Relaxed surfaces of Hf3ZnO (Pm-3m)

Miller indices refer to the conventional cell with roughly a = 4.4 Å. A slab's termination, or an adsorbate's site, needn't be the most stable one. Unless it was free, the lattice is the bulk crystal's, which may come from another functional.

A (111) slab (18 Hf, 6 O and 6 Zn atoms), relaxed in r2SCAN with the first 10 atoms held:
30
Lattice="6.1728 0 0 3.0864 5.3458 0 0 0 28.8603" pbc="T T F"
O 3.086 1.782 12.54
Hf 1.543 0.891 13.8
Hf 4.63 0.891 13.8
Hf 3.086 3.564 13.8
Zn 6.173 3.564 13.8
O 0 0 15.06
Zn 3.086 1.782 16.32
Hf 6.173 1.782 16.32
Hf 4.63 4.455 16.32
Hf 7.716 4.455 16.32
O 0 0 7.719
Hf 6.173 1.811 8.684
Hf 4.655 4.44 8.684
Hf 7.691 4.44 8.684
Zn 3.086 1.782 8.976
O 6.173 3.564 9.965
Zn 0 0 11.265
Hf 4.651 2.685 11.299
Hf 7.695 2.685 11.299
Hf 6.173 5.322 11.299
O 6.173 3.564 17.608
Hf 3.086 0.029 18.831
Hf 1.568 2.659 18.831
Hf 4.605 2.659 18.831
Zn 0 0 18.908
O 3.086 1.782 20.148
Zn 6.173 3.564 21.186
Hf 1.52 0.878 21.408
Hf 4.652 0.878 21.408
Hf 3.086 3.59 21.408

A (111) slab (36 Hf, 12 O and 12 Zn atoms), relaxed in r2SCAN with the first 22 atoms held:
60
Lattice="6.1728 0 0 0 10.6917 0 0 0 30.1203" pbc="T T F"
O 0 3.564 12.54
O 3.086 8.91 12.54
Hf 0 1.782 13.8
Zn 3.086 1.782 13.8
Hf 1.543 4.455 13.8
Hf 4.63 4.455 13.8
Zn 0 7.128 13.8
Hf 3.086 7.128 13.8
Hf 1.543 9.801 13.8
Hf 4.63 9.801 13.8
O 0 0 15.06
O 3.086 5.346 15.06
Hf 1.543 0.891 16.32
Hf 4.63 0.891 16.32
Zn 0 3.564 16.32
Hf 3.086 3.564 16.32
Hf 1.543 6.237 16.32
Hf 4.63 6.237 16.32
Hf 0 8.91 16.32
Zn 3.086 8.91 16.32
O 3.086 1.782 17.58
O 0 7.128 17.58
O 0 0.005 7.736
Hf 1.573 0.927 8.689
Hf 4.6 0.927 8.689
Hf 1.58 6.262 8.688
Hf 4.592 6.262 8.688
Hf 0 8.881 8.705
Hf 3.086 3.655 8.766
Zn 0 3.583 8.946
Zn 3.086 8.904 8.974
O 3.086 1.762 9.973
O 0 7.128 9.978
Zn 3.086 5.362 11.232
Zn 0 0.002 11.269
Hf 3.086 0.018 11.306
Hf 1.575 2.679 11.29
Hf 4.598 2.679 11.29
Hf 0 5.368 11.278
Hf 1.523 7.997 11.308
Hf 4.65 7.997 11.308
Hf 1.512 2.667 18.83
Hf 4.661 2.667 18.83
Hf 0 5.328 18.814
Hf 1.564 8.041 18.812
Hf 4.609 8.041 18.812
Hf 3.086 10.669 18.842
Zn 3.086 5.344 18.851
Zn 0 10.675 18.889
O 0 3.584 20.147
O 3.086 8.909 20.143
Zn 0 7.134 21.147
Zn 3.086 1.762 21.174
Hf 0 1.691 21.354
Hf 1.513 4.418 21.431
Hf 4.66 4.418 21.431
Hf 3.086 7.157 21.415
Hf 1.506 9.775 21.432
Hf 4.667 9.775 21.432
O 3.086 5.341 22.384

A (100) slab (12 Hf, 4 O and 4 Zn atoms), relaxed in r2SCAN with the first 10 atoms held:
20
Lattice="4.3648 0 0 0 4.3648 0 0 0 30.277" pbc="T T F"
Zn 0 0 11.865
Hf 2.182 2.182 11.865
Hf 2.182 0 14.047
Hf 0 2.182 14.047
O 2.182 2.182 14.047
Zn 0 0 16.23
Hf 2.182 2.182 16.23
Hf 2.182 0 18.412
Hf 0 2.182 18.412
O 2.182 2.182 18.412
Hf 2.182 2.182 7.508
Zn 0 0 7.749
Hf 2.182 0 9.599
Hf 0 2.182 9.599
O 2.182 2.182 9.73
Zn 0 0 20.591
Hf 2.182 2.182 20.611
Hf 2.182 0 22.596
Hf 0 2.182 22.596
O 2.182 2.182 23.003

A (211) slab (18 Hf, 6 O and 6 Zn atoms), relaxed in r2SCAN with the first 10 atoms held:
30
Lattice="6.1728 0 0 0 7.5601 0 0 0 24.8007" pbc="T T F"
Hf 1.543 2.52 11.064
Hf 4.63 2.52 11.064
O 0 1.26 11.955
Zn 0 5.04 11.955
Hf 3.086 5.04 11.955
Hf 1.543 0 12.846
Hf 4.63 0 12.846
Hf 0 2.52 13.737
Zn 3.086 2.52 13.737
O 3.086 6.3 13.737
Hf 1.606 0.464 7.998
Hf 4.567 0.464 7.998
Hf 3.086 2.985 8.102
O 0 6.43 8.205
Zn 0 2.682 8.601
Hf 1.506 5.21 9.243
Hf 4.667 5.21 9.243
O 3.086 3.794 10.066
Hf 0 7.45 10.303
Zn 3.086 7.547 10.352
Hf 1.509 5.053 14.608
Hf 4.664 5.053 14.608
Zn 0 0.037 15.372
O 0 3.726 15.534
Hf 3.086 7.503 15.597
Hf 1.513 2.558 16.541
Hf 4.66 2.558 16.541
Zn 3.086 4.877 16.933
O 3.086 1.348 17.073
Hf 0 5.178 17.127

A (310) slab (48 Hf, 16 O and 16 Zn atoms), relaxed in r2SCAN with the first 26 atoms held:
80
Lattice="8.7297 0 0 0 13.8029 0 0 0 26.0423" pbc="T T F"
Hf 0 0 11.641
O 2.182 0 11.641
Hf 4.365 0 11.641
O 6.547 0 11.641
Zn 0 6.901 11.641
Zn 4.365 6.901 11.641
Hf 2.182 4.831 12.331
Hf 6.547 4.831 12.331
Hf 2.182 11.732 12.331
Hf 6.547 11.732 12.331
Zn 0 2.761 13.021
Zn 4.365 2.761 13.021
Hf 0 9.662 13.021
O 2.182 9.662 13.021
Hf 4.365 9.662 13.021
O 6.547 9.662 13.021
Hf 2.182 0.69 13.711
Hf 6.547 0.69 13.711
Hf 2.182 7.592 13.711
Hf 6.547 7.592 13.711
Hf 0 5.521 14.401
O 2.182 5.521 14.401
Hf 4.365 5.521 14.401
O 6.547 5.521 14.401
Zn 0 12.423 14.401
Zn 4.365 12.423 14.401
Zn 0.043 4.848 7.603
Hf 8.657 11.634 7.819
O 1.947 12.07 7.888
Hf 2.172 3.137 8.314
Hf 6.617 3.11 8.3
Hf 2.701 10.234 8.385
Hf 6.121 10.283 8.648
O 6.564 8.141 8.705
O 2.278 8.167 8.692
Hf 4.423 7.57 8.84
Hf 0.025 8.731 8.776
Zn 0.019 1.373 9.133
Zn 4.375 1.584 9.183
Hf 7.099 6.122 9.283
Hf 1.704 6.156 9.302
Hf 6.585 13.307 9.443
Hf 2.249 13.338 9.451
Hf 4.391 4.617 9.896
O 2.243 4.228 10.217
O 6.536 4.208 10.206
Hf 0.024 3.889 10.404
Zn 8.591 10.996 10.469
Zn 4.299 11.16 10.534
Hf 6.452 8.695 10.996
Hf 2.35 8.777 10.954
Hf 2.309 2.148 11.081
Hf 6.441 2.13 11.063
Hf 2.076 3.391 14.98
Hf 6.674 3.374 14.961
Hf 2.087 10.629 15.047
Hf 6.715 10.547 15.088
Zn 8.664 8.164 15.509
Hf 4.388 1.632 15.638
Zn 4.226 8.328 15.573
O 2.171 1.314 15.836
O 6.608 1.294 15.825
Hf 0.026 0.904 16.146
Hf 2.22 6.017 16.599
Hf 6.613 5.986 16.591
Hf 6.068 13.168 16.741
Hf 2.734 13.202 16.759
Zn 0.011 3.937 16.86
Zn 4.384 4.148 16.91
Hf 0.058 11.754 17.203
Hf 4.39 10.593 17.266
O 2.199 11.183 17.337
Hf 1.756 9.041 17.394
O 6.643 11.157 17.351
Hf 2.252 2.411 17.742
Hf 6.537 2.384 17.728
Hf 7.066 9.09 17.658
O 6.311 7.254 18.154
Hf 4.292 7.69 18.224
Zn 4.407 0.673 18.439
